Relaxed surfaces of TaV3C (Pnma)

Miller indices refer to the conventional cell with roughly a = 7.7 Å, b = 3.0 Å, c = 10.2 Å. A slab's termination, or an adsorbate's site, needn't be the most stable one. Unless it was free, the lattice is the bulk crystal's, which may come from another functional.

A (100) slab (8 C, 8 Ta and 24 V atoms), relaxed in PBEsol:
40
Lattice="3.0437 0 0 0 10.1976 0 0 0 29.5403" pbc="T T F"
V 0.761 5.639 7.514
V 2.283 7.607 7.882
V 2.283 2.474 8.21
C 0.761 3.833 8.459
Ta 0.761 9.955 8.516
Ta 2.283 4.968 9.653
V 0.761 7.319 9.7
C 2.283 8.871 9.844
V 0.761 2.699 10.198
V 2.283 0.813 10.552
V 0.761 9.372 11.294
V 2.283 7.472 11.688
C 0.761 1.315 12.036
V 2.283 2.871 12.126
Ta 0.761 5.292 12.252
Ta 2.283 0.192 13.463
V 0.761 7.973 13.586
C 2.283 6.425 13.662
V 0.761 2.374 14.019
V 2.283 4.28 14.421
V 0.761 5.918 15.119
V 2.283 7.824 15.522
C 0.761 3.772 15.878
V 2.283 2.224 15.954
Ta 0.761 10.006 16.078
Ta 2.283 4.906 17.288
V 0.761 7.327 17.415
C 2.283 8.883 17.504
V 0.761 2.726 17.852
V 2.283 0.826 18.246
V 0.761 9.385 18.989
V 2.283 7.498 19.342
C 0.761 1.326 19.696
V 2.283 2.879 19.84
Ta 0.761 5.23 19.887
Ta 2.283 0.243 21.024
C 2.283 6.364 21.082
V 0.761 7.723 21.33
V 0.761 2.59 21.658
V 2.283 4.559 22.026

A (100) slab (8 C, 8 Ta and 24 V atoms), relaxed in PBEsol:
40
Lattice="3.0437 0 0 0 10.1976 0 0 0 29.0065" pbc="T T F"
V 0.761 7.983 7.598
Ta 2.283 0.097 7.653
C 2.283 6.597 7.913
V 0.761 2.161 8.004
V 2.283 4.209 8.261
V 0.761 5.86 9.046
V 2.283 7.875 9.576
C 0.761 3.782 9.785
V 2.283 2.229 9.897
Ta 0.761 10.039 10.116
Ta 2.283 4.905 11.215
V 0.761 7.333 11.403
C 2.283 8.887 11.535
V 0.761 2.732 11.804
V 2.283 0.843 12.259
V 0.761 9.397 12.971
V 2.283 7.487 13.344
C 0.761 1.348 13.704
V 2.283 2.895 13.764
Ta 0.761 5.312 13.862
Ta 2.283 0.214 15.144
V 0.761 7.994 15.242
C 2.283 6.447 15.302
V 0.761 2.388 15.662
V 2.283 4.299 16.035
V 0.761 5.942 16.747
V 2.283 7.831 17.203
C 0.761 3.789 17.472
V 2.283 2.234 17.604
Ta 0.761 10.004 17.791
Ta 2.283 4.94 18.89
V 0.761 7.328 19.11
C 2.283 8.88 19.222
V 0.761 2.777 19.431
V 2.283 0.762 19.961
V 0.761 9.308 20.745
V 2.283 7.259 21.002
C 0.761 1.499 21.093
V 2.283 2.884 21.408
Ta 0.761 5.195 21.354

A (001) slab (4 C, 4 Ta and 12 V atoms), relaxed in PBEsol with the first 9 atoms held:
20
Lattice="3.0437 0 0 0 7.666 0 0 0 24.1987" pbc="T T F"
Ta 2.283 6.362 10.13
Ta 0.761 1.304 10.517
V 0.761 4.179 11.144
C 2.283 2.721 11.65
V 0.761 6.469 12.549
V 2.283 0.742 12.699
V 2.283 4.575 13.047
V 0.761 2.636 13.197
C 2.283 6.554 14.096
V 2.283 5.087 7.507
V 0.761 3 7.691
V 0.761 6.914 7.965
V 2.283 1.117 8.161
C 0.761 4.968 9.021
V 2.283 3.49 9.489
V 0.761 0.304 14.594
Ta 0.761 5.202 15.166
Ta 2.283 2.501 15.614
C 0.761 1.191 16.439
V 2.283 7.447 16.367

A (102) slab (12 C, 12 Ta and 36 V atoms), relaxed in PBEsol:
60
Lattice="3.0437 0 0 0 18.4135 0 0 0 26.8506" pbc="T T F"
V 2.283 17.911 7.537
V 2.283 2.169 7.551
V 2.283 7.831 7.747
Ta 0.761 13.066 8.11
V 0.761 9.654 8.157
V 2.283 15.477 8.207
Ta 2.283 4.702 8.692
C 0.761 16.953 8.789
V 0.761 0.731 8.904
C 0.761 2.969 8.862
V 2.283 11.343 9.381
C 2.283 8.964 9.546
C 2.283 13.603 9.695
Ta 0.761 7.152 9.752
V 0.761 15.124 9.991
V 2.283 2.193 10.143
Ta 2.283 17.462 10.444
V 0.761 9.934 10.734
V 0.761 4.079 10.766
V 0.761 12.655 10.92
V 2.283 5.792 11.707
V 2.283 8.473 11.769
V 2.283 14.356 11.848
Ta 0.761 0.979 12.204
V 2.283 3.36 12.549
V 0.761 16.179 12.517
Ta 2.283 11.203 12.838
C 0.761 4.852 12.935
C 0.761 9.404 13.001
V 0.761 7.092 13.154
V 2.283 17.705 13.697
C 2.283 15.392 13.85
C 2.283 1.531 13.916
Ta 0.761 13.593 14.013
V 0.761 3.023 14.301
V 2.283 8.618 14.333
Ta 2.283 5.404 14.647
V 0.761 10.441 15.003
V 0.761 0.591 15.143
V 0.761 16.323 15.081
V 2.283 12.141 15.931
V 2.283 2.304 16.085
V 2.283 14.863 16.116
Ta 0.761 7.334 16.406
V 0.761 4.19 16.707
V 2.283 9.673 16.859
Ta 2.283 17.644 17.098
C 0.761 11.194 17.155
C 0.761 15.833 17.304
V 0.761 13.454 17.47
V 2.283 5.652 17.947
C 2.283 3.414 17.989
C 2.283 7.843 18.061
Ta 0.761 1.681 18.159
V 0.761 9.32 18.644
Ta 2.283 11.731 18.741
V 2.283 15.143 18.693
V 0.761 16.966 19.104
V 0.761 4.214 19.3
V 0.761 6.886 19.314

A (101) slab (8 C, 8 Ta and 24 V atoms), relaxed in PBEsol:
40
Lattice="3.0437 0 0 0 12.7576 0 0 0 26.3948" pbc="T T F"
V 0.761 5.407 7.472
V 0.761 12.285 7.941
Ta 0.761 2.84 8.144
Ta 0.761 8.712 8.376
C 2.283 4.491 8.607
V 2.283 6.683 9.023
V 2.283 10.893 9.216
V 2.283 0.717 9.31
V 0.761 4.992 10.003
C 2.283 8.7 10.063
C 0.761 12.167 10.165
V 2.283 3.225 10.406
V 0.761 10.034 10.835
V 0.761 7.415 10.903
V 0.761 1.437 11.184
C 0.761 3.676 11.863
Ta 2.283 12.13 11.987
Ta 2.283 5.425 12.326
V 2.283 8.752 12.332
V 2.283 2.482 12.855
V 0.761 10.275 13.54
V 0.761 4.005 14.063
Ta 0.761 7.332 14.069
Ta 0.761 0.627 14.408
C 2.283 9.081 14.531
V 2.283 11.32 15.211
V 2.283 5.342 15.492
V 2.283 2.724 15.559
V 0.761 9.533 15.989
C 2.283 0.591 16.23
C 0.761 4.057 16.332
V 2.283 7.765 16.392
V 0.761 12.041 17.085
V 0.761 1.865 17.179
V 0.761 6.075 17.371
C 0.761 8.267 17.788
Ta 2.283 4.045 18.018
Ta 2.283 9.918 18.25
V 2.283 0.473 18.454
V 2.283 7.351 18.923

A (105) slab (24 C, 24 Ta and 72 V atoms), relaxed in PBEsol:
120
Lattice="3.0437 0 0 0 39.6631 0 0 0 25.919" pbc="T T F"
C 2.283 0.402 7.737
V 0.761 4.395 7.73
Ta 2.283 16.218 7.739
V 0.761 24.594 7.741
V 2.283 33.192 7.719
V 0.761 13.778 7.775
V 2.283 6.194 7.94
V 0.761 8.101 7.857
Ta 2.283 35.869 8.014
V 0.761 1.757 8.084
V 2.283 21.161 8.109
C 2.283 12.462 8.228
V 2.283 26.369 8.179
V 0.761 28.319 8.197
Ta 0.761 38.594 8.23
V 2.283 10.065 8.395
C 0.761 22.575 8.361
V 2.283 30.451 8.485
Ta 0.761 18.671 8.683
C 0.761 34.285 8.731
C 2.283 7.937 9.362
V 0.761 11.836 9.43
V 0.761 32.129 9.389
Ta 2.283 23.651 9.614
V 2.283 0.823 9.752
Ta 2.283 3.691 9.838
V 2.283 13.817 9.843
V 0.761 15.72 9.865
V 0.761 21.253 9.924
V 2.283 28.418 10.038
C 0.761 29.974 9.963
C 2.283 19.745 10.05
Ta 0.761 6.289 10.155
V 0.761 9.251 10.152
V 2.283 33.926 10.166
V 0.761 35.944 10.159
Ta 0.761 26.057 10.507
V 2.283 37.865 10.52
C 0.761 2.047 10.605
V 2.283 17.575 10.57
C 2.283 15.411 11.404
Ta 2.283 31.037 11.398
V 0.761 19.284 11.544
V 0.761 39.561 11.466
V 2.283 8.169 11.605
Ta 2.283 11.106 11.737
V 0.761 28.68 11.828
V 2.283 21.178 11.915
V 0.761 23.113 11.939
C 2.283 27.154 11.973
C 0.761 37.371 11.974
V 2.283 1.731 12.118
V 0.761 3.676 12.121
Ta 0.761 13.726 12.09
V 2.283 35.831 12.079
V 0.761 16.686 12.266
V 2.283 5.585 12.465
C 0.761 9.442 12.459
V 2.283 24.967 12.544
Ta 0.761 33.459 12.498
V 0.761 7.287 13.375
Ta 2.283 38.459 13.421
C 2.283 22.813 13.46
V 0.761 26.67 13.454
V 2.283 15.569 13.653
Ta 2.283 18.528 13.829
V 2.283 28.579 13.798
V 0.761 30.524 13.801
V 0.761 36.087 13.84
C 0.761 5.101 13.946
C 2.283 34.547 13.945
V 2.283 9.142 13.981
V 0.761 11.077 14.004
V 2.283 3.575 14.091
Ta 0.761 21.149 14.182
V 0.761 24.086 14.314
V 2.283 12.971 14.375
Ta 0.761 1.218 14.521
C 0.761 16.844 14.515
V 2.283 32.357 14.453
V 0.761 14.68 15.349
C 2.283 30.208 15.314
Ta 2.283 6.198 15.412
V 0.761 34.053 15.399
V 2.283 23.004 15.767
Ta 2.283 25.965 15.764
V 2.283 35.974 15.76
V 0.761 37.992 15.753
V 0.761 3.837 15.881
C 0.761 12.51 15.869
C 2.283 2.281 15.956
V 2.283 11.002 15.995
V 2.283 16.534 16.054
V 0.761 18.438 16.076
Ta 0.761 28.564 16.081
V 0.761 31.432 16.167
Ta 0.761 8.604 16.305
V 2.283 0.126 16.53
V 2.283 20.418 16.489
C 0.761 24.318 16.557
Ta 2.283 13.583 17.236
C 2.283 37.633 17.188
V 0.761 1.804 17.434
V 0.761 22.19 17.524
C 2.283 9.68 17.558
V 2.283 3.936 17.722
V 0.761 5.885 17.74
C 0.761 19.793 17.691
Ta 2.283 33.324 17.689
V 0.761 11.094 17.811
V 2.283 30.498 17.835
Ta 0.761 36.049 17.905
V 0.761 26.06 17.979
V 2.283 18.477 18.144
V 2.283 24.154 18.062
V 2.283 7.661 18.178
Ta 0.761 16.037 18.18
V 2.283 27.86 18.189
C 0.761 31.853 18.182
V 0.761 38.726 18.2

A (103) slab (16 C, 16 Ta and 48 V atoms), relaxed in PBEsol:
80
Lattice="3.0437 0 0 0 25.1574 0 0 0 27.32" pbc="T T F"
V 2.283 19.815 7.619
V 0.761 21.7 7.802
V 2.283 1.509 8.077
V 0.761 14.628 8.125
V 2.283 11.03 8.41
C 2.283 13.283 8.396
V 2.283 23.85 8.442
Ta 2.283 17.051 8.465
Ta 2.283 4.126 8.746
C 2.283 8.351 9.031
C 0.761 2.457 9.232
Ta 0.761 6.821 9.307
V 0.761 12.455 9.534
V 0.761 0.235 9.58
V 0.761 9.633 9.698
V 2.283 21.648 9.672
Ta 0.761 19.276 9.82
C 0.761 23.203 9.861
V 2.283 14.367 10.198
V 0.761 16.223 10.54
V 2.283 1.895 10.605
V 0.761 3.89 10.881
V 2.283 8.411 11.135
C 2.283 20.142 11.422
Ta 2.283 24.036 11.424
V 2.283 5.74 11.49
V 0.761 21.664 11.495
Ta 2.283 11.278 11.617
V 2.283 17.907 11.578
C 2.283 15.632 11.999
C 0.761 9.553 12.11
Ta 0.761 13.854 12.391
V 0.761 7.279 12.687
V 2.283 3.503 12.769
V 0.761 19.442 12.81
Ta 0.761 1.1 12.867
C 0.761 5.043 12.871
V 0.761 16.744 13.074
V 2.283 21.258 13.434
V 2.283 9.006 13.58
V 0.761 23.16 13.74
V 0.761 10.907 13.886
V 2.283 15.422 14.246
C 2.283 1.965 14.449
Ta 2.283 5.908 14.453
V 2.283 12.723 14.51
V 0.761 3.505 14.551
V 2.283 24.887 14.633
Ta 2.283 18.311 14.929
C 2.283 22.613 15.21
C 0.761 16.533 15.321
V 0.761 14.258 15.742
Ta 0.761 20.887 15.703
V 0.761 1.268 15.83
V 2.283 10.502 15.825
Ta 0.761 8.129 15.896
C 0.761 12.024 15.898
V 0.761 23.754 16.185
V 2.283 3.118 16.439
V 0.761 5.113 16.715
V 2.283 15.943 16.78
V 0.761 17.798 17.122
C 2.283 8.962 17.459
Ta 2.283 12.889 17.5
V 0.761 10.517 17.648
V 2.283 22.533 17.622
V 2.283 6.773 17.74
V 2.283 19.71 17.786
Ta 2.283 0.187 18.013
C 2.283 4.551 18.088
C 0.761 23.815 18.289
Ta 0.761 2.882 18.574
V 0.761 8.315 18.878
Ta 0.761 15.114 18.855
C 0.761 18.883 18.924
V 0.761 21.136 18.91
V 0.761 5.499 19.243
V 2.283 17.537 19.195
V 2.283 10.465 19.518
V 0.761 12.351 19.701

A (203) slab (20 C, 20 Ta and 60 V atoms), relaxed in PBEsol:
100
Lattice="3.0437 0 0 0 30.7387 0 0 0 27.643" pbc="T T F"
V 2.283 2.356 7.697
C 2.283 20.689 7.963
V 0.761 25.881 7.992
V 0.761 21.998 8.126
V 0.761 4.137 8.294
V 0.761 16.917 8.311
C 0.761 28.437 8.263
Ta 2.283 29.982 8.26
Ta 0.761 7.556 8.625
V 2.283 12.315 8.608
V 0.761 19.442 8.571
V 2.283 9.995 8.948
V 2.283 15.199 8.899
V 2.283 27.336 9.13
Ta 2.283 24.212 9.247
Ta 0.761 1.497 9.629
C 2.283 3.309 9.604
V 2.283 5.674 9.678
C 0.761 11.336 9.765
V 2.283 20.947 9.999
V 0.761 13.533 10.059
C 2.283 7.864 10.273
C 0.761 15.939 10.268
V 0.761 29.09 10.284
Ta 2.283 17.711 10.426
V 0.761 9.367 10.704
V 0.761 4.131 10.894
V 0.761 22.659 10.873
Ta 0.761 25.892 11.118
V 0.761 6.79 11.365
Ta 2.283 11.659 11.437
V 2.283 14.917 11.449
V 2.283 30.659 11.401
V 2.283 2.557 11.76
V 2.283 28.136 11.882
Ta 0.761 19.89 11.968
C 2.283 21.705 12.097
V 0.761 16.644 12.401
V 2.283 23.996 12.38
V 2.283 8.38 12.463
C 0.761 29.562 12.504
C 2.283 26.155 12.94
V 0.761 1.012 12.993
C 0.761 3.331 13.083
Ta 2.283 5.136 13.12
V 0.761 10.109 13.324
Ta 0.761 13.391 13.373
V 0.761 22.425 13.454
V 2.283 18.178 13.619
V 0.761 27.566 13.571
V 0.761 25.063 14.024
V 2.283 15.674 14.072
V 2.283 20.815 14.189
V 2.283 2.392 14.319
Ta 2.283 29.849 14.27
Ta 0.761 7.366 14.523
C 2.283 9.17 14.56
V 2.283 11.49 14.651
C 0.761 17.085 14.703
C 2.283 13.679 15.139
V 0.761 4.121 15.18
V 2.283 26.596 15.242
V 0.761 19.244 15.263
C 0.761 21.535 15.546
Ta 2.283 23.35 15.675
V 0.761 15.105 15.761
V 0.761 9.944 15.883
Ta 0.761 0.843 16.206
V 0.761 12.582 16.242
V 0.761 28.323 16.194
V 2.283 5.711 16.278
Ta 2.283 17.348 16.525
V 2.283 8.37 16.749
V 2.283 20.581 16.77
V 2.283 3.134 16.939
Ta 0.761 25.53 17.217
C 0.761 4.638 17.37
V 2.283 14.15 17.359
C 2.283 27.301 17.375
V 0.761 22.293 17.644
V 2.283 29.707 17.584
C 2.283 1.166 17.878
V 0.761 6.828 17.965
C 0.761 9.193 18.039
Ta 2.283 11.004 18.014
Ta 0.761 19.028 18.396
V 0.761 15.904 18.513
V 0.761 2.506 18.695
V 0.761 28.041 18.744
V 0.761 0.186 19.035
Ta 2.283 4.945 19.018
V 2.283 23.799 19.072
V 2.283 8.365 19.349
V 2.283 26.323 19.332
Ta 0.761 13.258 19.383
C 2.283 14.803 19.38
V 2.283 21.242 19.517
V 2.283 17.359 19.651
C 0.761 22.551 19.68
V 0.761 10.146 19.946

A (201) slab (12 C, 12 Ta and 36 V atoms), relaxed in PBEsol with the first 20 atoms held:
60
Lattice="3.0437 0 0 0 21.7883 0 0 0 25.0169" pbc="T T F"
Ta 0.761 19.368 11.038
V 2.283 17.128 11.279
V 2.283 5.909 11.402
V 2.283 13.429 11.508
V 0.761 15.207 11.578
V 0.761 0.94 11.685
V 0.761 11.508 11.807
Ta 2.283 9.268 12.049
Ta 0.761 4.064 12.695
V 2.283 21.086 12.725
C 2.283 18.807 12.763
V 0.761 7.042 13
C 0.761 13.468 13.051
V 0.761 17.329 13.228
V 2.283 1.763 13.447
C 2.283 5.623 13.623
V 2.283 12.05 13.675
C 0.761 0.284 13.912
V 0.761 19.794 13.949
Ta 2.283 15.027 13.979
Ta 0.761 6.979 7.669
V 2.283 4.789 7.83
V 2.283 1.093 7.914
V 0.761 2.864 7.935
V 2.283 15.488 7.932
V 0.761 10.623 8.206
V 0.761 20.966 8.242
Ta 2.283 18.853 8.625
V 2.283 8.851 9.018
Ta 0.761 13.679 9.188
C 2.283 6.513 9.261
V 0.761 16.6 9.329
C 0.761 1.214 9.452
V 0.761 5.02 9.685
V 2.283 11.291 9.844
C 2.283 15.209 10.053
V 2.283 21.582 10.073
Ta 2.283 2.738 10.342
C 0.761 9.807 10.294
V 0.761 7.579 10.352
Ta 0.761 9.815 14.623
V 2.283 7.573 14.907
V 2.283 18.151 14.929
V 2.283 3.838 15.019
V 0.761 5.657 15.156
V 0.761 13.196 15.256
V 0.761 1.928 15.481
Ta 2.283 21.473 15.564
C 2.283 9.279 16.289
V 2.283 11.436 16.345
Ta 0.761 16.28 16.296
C 0.761 3.931 16.492
V 0.761 19.034 16.75
V 0.761 7.834 16.857
C 2.283 17.704 16.944
C 0.761 12.483 17.24
V 2.283 13.832 17.154
V 2.283 2.739 17.314
Ta 2.283 5.392 17.416
V 0.761 10.121 17.579

A (212) slab (20 C, 20 Ta and 60 V atoms), relaxed in PBEsol:
100
Lattice="9.7889 0 0 3.7855 11.2569 0 0 0 24.9217" pbc="T T F"
V 9.163 8.665 7.509
C 7.244 7.907 7.684
C 3.197 2.385 7.819
V 6.088 6.192 7.876
Ta 5.115 3.47 8.017
V 8.613 6.242 7.968
V 0.974 2.519 8.125
V 2.489 4.351 8.107
V 3.684 6.59 8.112
V 9.458 0.414 8.194
V 2.207 0.487 8.201
Ta 11.915 9.384 8.165
V 4.632 0.856 8.316
V 11.049 6.803 8.254
Ta 5.192 8.839 8.321
V 7.008 0.957 8.381
Ta 8.133 3.644 8.532
C 10.236 4.814 8.629
V 7.716 9.743 8.85
C 9.859 10.304 8.774
C 5.288 6.989 9.677
V 7.387 7.545 9.696
C 1.202 1.314 9.853
V 4.266 5.118 9.993
Ta 3.231 2.479 10.103
V 6.734 5.227 10.093
V 8.871 1.612 10.244
V 11.652 5.55 10.242
Ta 9.998 8.427 10.202
V 4.085 10.607 10.241
V 10.381 3.418 10.273
V 9.188 5.68 10.321
V 11.397 10.763 10.33
Ta 3.218 7.896 10.419
V 6.514 11.091 10.492
V 8.976 11.188 10.55
Ta 6.221 2.587 10.555
C 8.291 3.764 10.79
V 5.871 8.734 10.993
C 7.96 9.322 10.968
C 3.398 5.98 11.817
V 5.475 6.551 11.773
C 9.067 0.273 11.96
Ta 1.325 1.433 12.179
V 2.383 4.101 12.198
V 4.847 4.221 12.275
V 9.746 4.526 12.402
Ta 8.128 7.419 12.357
V 6.99 0.616 12.471
V 8.477 2.412 12.45
V 7.28 4.677 12.467
V 11.973 9.608 12.455
V 9.507 9.759 12.52
Ta 11.125 6.866 12.565
V 4.617 10.064 12.647
Ta 4.353 1.596 12.743
V 7.08 10.184 12.724
C 6.401 2.755 12.962
V 3.989 7.734 13.149
C 6.066 8.305 13.105
V 3.593 5.551 13.929
C 11.293 4.963 13.953
C 10.962 10.521 14.132
Ta 9.246 0.442 14.366
V 10.276 3.097 14.372
V 2.95 3.194 14.43
Ta 6.245 6.389 14.503
V 7.856 3.522 14.592
V 10.065 8.605 14.601
V 8.872 10.867 14.649
V 6.596 1.416 14.678
V 5.378 3.678 14.681
Ta 9.255 5.859 14.72
V 7.6 8.735 14.679
Ta 2.448 0.55 14.819
V 12.519 9.058 14.828
V 5.198 9.167 14.928
C 4.476 1.714 15.069
V 11.866 6.74 15.226
C 4.176 7.297 15.244
C 9.394 3.981 16.148
V 1.748 4.542 16.072
C 9.017 9.471 16.293
Ta 11.12 10.641 16.39
V 8.459 2.071 16.541
V 1.046 2.172 16.606
Ta 4.272 5.446 16.601
V 3.471 2.542 16.721
V 6.009 2.614 16.728
V 8.204 7.482 16.668
V 4.704 0.509 16.797
Ta 7.337 4.901 16.757
V 5.78 7.695 16.81
V 6.975 9.934 16.815
Ta 4.349 10.815 16.904
V 10.64 8.043 16.953
V 3.376 8.093 17.045
C 2.481 0.643 17.102
C 2.22 6.378 17.237
V 10.09 5.62 17.413
